Relaxed point defects in Ba3Ca2Au3 (Cmcm)

Each is one defect in a periodic cell, named by the atoms that it adds and removes. Nearby atoms may have rearranged, and its site needn't be the most stable one. Unless it was free, the lattice is the bulk crystal's, which may come from another functional.

One Au vacancy (Au17Ba18Ca12), relaxed in r2SCAN:
47
Lattice="-6.9719 -7.2944 0 0 -14.5889 0 -13.9439 -14.5889 16.5" pbc="T T T"
Au -4.647 -13.051 0.633
Au -2.325 -5.757 0.633
Au -6.972 -20.329 0.654
Ca -4.634 -18.514 1.295
Ca -6.972 -11.27 1.269
Ca -2.337 -11.219 1.295
Ba -6.972 -15.35 1.918
Ba -2.383 -15.317 1.861
Ba -4.589 -8.023 1.861
Ba -6.972 -19.415 4.125
Au -9.347 -17.038 4.125
Au -4.597 -17.038 4.125
Ba -9.344 -12.302 4.125
Ba -4.599 -12.302 4.125
Ba -6.972 -15.35 6.333
Ba -9.355 -22.612 6.389
Ba -11.561 -15.317 6.389
Ca -11.606 -25.808 6.955
Ca -9.309 -18.514 6.955
Ca -6.972 -11.27 6.981
Au -11.618 -20.346 7.617
Au -6.972 -20.329 7.596
Au -9.297 -13.051 7.617
Au -11.617 -23.431 8.915
Au -13.944 -16.137 8.857
Au -9.299 -16.136 8.915
Ca -13.944 -25.258 9.555
Ca -11.624 -17.955 9.569
Ca -9.292 -10.661 9.569
Ba -13.944 -21.123 10.192
Ba -9.292 -21.112 10.191
Ba -11.623 -13.817 10.191
Au -13.944 -26.718 12.375
Ba -16.264 -24.251 12.375
Ba -11.624 -24.251 12.375
Au -16.265 -19.42 12.375
Au -11.623 -19.42 12.375
Ba -13.944 -16.939 12.375
Ba -16.264 -28.406 14.559
Ba -18.595 -21.112 14.559
Ba -13.944 -21.123 14.558
Ca -13.944 -25.258 15.195
Ca -18.596 -25.25 15.181
Ca -16.264 -17.955 15.181
Au -18.589 -30.725 15.835
Au -16.271 -23.431 15.835
Au -13.944 -16.137 15.893
